Relaxed surfaces of Be3AlTe3As (Pmn21)

Miller indices refer to the conventional cell with roughly a = 8.0 Å, b = 6.9 Å, c = 6.6 Å. A slab's termination, or an adsorbate's site, needn't be the most stable one. Unless it was free, the lattice is the bulk crystal's, which may come from another functional.

A (110) slab (4 Al, 4 As, 12 Be and 12 Te atoms), relaxed in r2SCAN:
32
Lattice="6.6085 0 0 0 10.5598 0 0 0 23.9779" pbc="T T F"
Te 2.444 9.717 7.067
Te 5.736 7.57 7.448
Be 0.178 9.69 7.827
Be 3.469 7.867 8.198
Te 2.448 3.175 8.32
Al 3.453 0.807 8.869
As 5.888 0.739 8.967
Be 0.24 2.679 9.013
Al 0.204 6.817 9.727
As 2.619 6.753 9.859
Te 5.733 4.439 10.228
Be 3.232 4.62 10.155
Be 6.54 0.04 11.018
Te 2.423 10.51 11.181
Be 3.249 8.179 11.464
Te 5.734 8.33 11.633
Te 2.43 3.726 12.345
Be 6.553 3.877 12.514
Te 5.727 1.546 12.797
Be 3.236 1.456 12.96
Te 2.429 7.617 13.75
Be 6.537 7.436 13.823
As 5.923 5.303 14.119
Al 3.508 5.239 14.25
As 2.584 0.757 15.011
Be 3.544 9.377 14.965
Al 0.149 0.689 15.109
Te 5.752 8.881 15.658
Be 0.165 4.189 15.78
Be 3.482 2.366 16.151
Te 2.431 4.486 16.53
Te 5.748 2.339 16.911

A (010) slab (4 Al, 4 As, 12 Be and 12 Te atoms), relaxed in r2SCAN:
32
Lattice="6.6085 0 0 0 7.9879 0 0 0 25.8416" pbc="T T F"
Te 5.79 1.904 7.011
Te 5.79 6.084 7.011
Be 3.563 2.132 7.74
Be 3.563 5.856 7.74
Te 2.43 0 8.177
Al 0.156 3.994 8.249
As 2.598 3.994 8.328
Be 6.487 0 8.428
Be 3.261 3.994 10.485
Al 3.535 0 10.631
As 5.941 0 10.6
Te 5.738 3.994 10.705
Be 6.551 1.853 11.686
Be 6.551 6.135 11.686
Te 2.425 2.086 11.807
Te 2.425 5.902 11.807
Te 5.73 1.908 14.035
Te 5.73 6.079 14.035
Be 3.247 2.141 14.156
Be 3.247 5.847 14.156
Te 2.434 0 15.137
Al 0.23 3.994 15.211
As 2.636 3.994 15.242
Be 6.565 0 15.356
Be 3.182 3.994 17.414
As 5.902 0 17.514
Al 3.46 0 17.592
Te 5.734 3.994 17.665
Be 0.258 1.862 18.102
Be 0.258 6.126 18.102
Te 2.486 2.09 18.831
Te 2.486 5.898 18.831

A (120) slab (8 Al, 8 As, 24 Be and 24 Te atoms), relaxed in r2SCAN:
64
Lattice="6.6085 0 0 0 17.4049 0 0 0 28.1338" pbc="T T F"
Te 5.76 4.66 7.055
Te 2.458 6.827 7.336
Be 3.503 4.733 7.852
Be 0.192 6.566 8.056
Te 5.778 0.779 8.659
Al 0.155 3.177 8.992
As 2.59 3.194 9.084
Be 3.552 1.259 9.261
Al 3.462 7.868 9.546
As 5.898 7.771 9.617
Te 2.458 10.293 9.716
Be 0.25 9.611 10.237
Te 5.769 14.69 10.158
Te 2.417 16.886 10.493
Be 6.478 17 10.715
Be 3.539 14.755 10.938
Be 3.243 4.084 11.052
Te 5.726 4.148 11.25
Be 6.552 6.488 11.358
Te 2.428 6.371 11.505
Te 5.747 10.926 11.927
Be 3.244 11.124 11.895
Al 0.209 13.354 12.139
As 2.629 13.259 12.23
As 5.931 0.443 12.714
Al 3.524 0.463 12.745
Be 6.541 2.572 12.99
Te 2.413 2.845 13.014
Te 5.721 7.412 13.501
Be 3.231 7.235 13.684
Te 2.44 9.603 13.723
Be 6.57 9.706 13.934
Be 3.266 14.106 14.199
Te 5.744 14.209 14.41
Be 6.536 16.577 14.449
Te 2.416 16.399 14.633
Te 5.718 3.562 15.12
Be 3.237 3.835 15.144
Al 0.22 5.944 15.389
As 2.626 5.964 15.42
As 5.933 10.553 15.904
Al 3.513 10.458 15.995
Be 6.548 12.687 16.239
Te 2.443 12.885 16.207
Te 5.733 0.036 16.628
Be 3.247 17.324 16.776
Te 2.422 2.259 16.884
Be 6.548 2.323 17.082
Be 0.235 9.057 17.196
Be 3.173 6.812 17.418
Te 5.721 6.925 17.64
Be 3.554 14.201 17.897
Te 2.465 9.122 17.976
Te 5.762 13.519 18.418
As 2.594 16.041 18.517
Al 0.157 15.944 18.588
Be 0.248 5.148 18.873
Al 3.459 3.23 19.141
As 5.895 3.212 19.05
Te 2.473 5.628 19.474
Be 3.496 17.246 20.078
Be 0.199 1.673 20.282
Te 5.762 16.985 20.798
Te 2.455 1.747 21.079

A (230) slab (12 Al, 12 As, 36 Be and 36 Te atoms), relaxed in r2SCAN with the first 64 atoms held:
96
Lattice="6.6085 0 0 0 27.66 0 0 0 28.382" pbc="T T F"
Te 5.768 17.922 11.123
Te 2.462 20.119 11.119
Be 3.287 24.695 11.06
Be 6.594 27.172 11.062
Te 5.768 3.932 11.215
Be 3.29 4.194 11.188
Al 0.258 6.331 11.193
As 2.667 6.338 11.205
Al 3.562 10.948 11.205
As 5.972 10.942 11.194
Be 6.594 13.085 11.21
Te 2.464 13.347 11.184
Be 3.29 17.768 11.336
Be 6.591 20.245 11.338
Te 5.766 24.821 11.279
Te 2.464 27.017 11.276
Te 5.768 0.632 13.117
Te 2.462 2.828 13.114
Be 3.287 7.404 13.055
Be 6.594 9.881 13.057
Te 5.768 14.302 13.209
Be 3.29 14.564 13.183
Al 0.258 16.701 13.188
As 2.667 16.708 13.199
Al 3.562 21.318 13.2
As 5.972 21.311 13.188
Be 6.594 23.455 13.205
Te 2.464 23.717 13.178
Be 3.29 0.477 13.331
Be 6.591 2.954 13.333
Te 5.766 7.53 13.274
Te 2.464 9.727 13.27
Be 3.287 17.774 15.049
Te 5.768 11.001 15.112
Te 2.462 13.198 15.108
Be 6.594 20.251 15.051
Al 3.562 4.028 15.194
As 5.972 4.021 15.183
Be 6.594 6.164 15.199
Te 2.464 6.427 15.173
Te 5.768 24.672 15.204
Be 3.29 24.934 15.177
Al 0.258 27.071 15.182
As 2.667 27.077 15.194
Be 3.29 10.847 15.325
Be 6.591 13.324 15.327
Te 5.766 17.9 15.268
Te 2.464 20.097 15.265
Be 3.287 0.484 17.044
Be 6.594 2.961 17.046
Te 5.768 21.371 17.106
Te 2.462 23.568 17.103
Te 5.768 7.381 17.198
Be 3.29 7.644 17.172
Al 0.258 9.78 17.177
As 2.667 9.787 17.188
Al 3.562 14.397 17.189
As 5.972 14.391 17.177
Be 6.594 16.534 17.194
Te 2.464 16.796 17.167
Te 5.766 0.61 17.263
Te 2.464 2.807 17.259
Be 3.29 21.217 17.32
Be 6.591 23.694 17.322
Te 5.795 24.835 7.057
Te 2.495 27.034 7.085
Be 3.538 25.008 7.831
Be 0.228 26.849 7.817
Te 2.502 3.097 9.09
Te 5.816 7.506 9.054
Te 2.516 9.755 9.069
Te 5.819 21.153 9.138
As 5.927 0.587 9.204
Al 3.486 0.657 9.171
Al 0.182 23.577 9.153
As 2.62 23.603 9.211
Be 3.586 21.711 9.629
Be 0.296 2.464 9.652
Be 3.542 7.723 9.781
Be 0.24 9.541 9.772
Be 3.544 11.187 18.61
Be 0.238 13.006 18.601
Be 3.6 18.264 18.73
Be 0.281 26.677 18.753
Al 0.182 20.072 19.211
As 2.623 20.142 19.178
Al 3.486 24.812 19.229
As 5.924 24.786 19.171
Te 2.515 27.236 19.244
Te 5.82 10.973 19.313
Te 2.512 13.222 19.328
Te 5.806 17.631 19.292
Be 3.532 21.539 20.565
Be 0.234 23.381 20.551
Te 5.799 21.355 21.297
Te 2.491 23.554 21.324
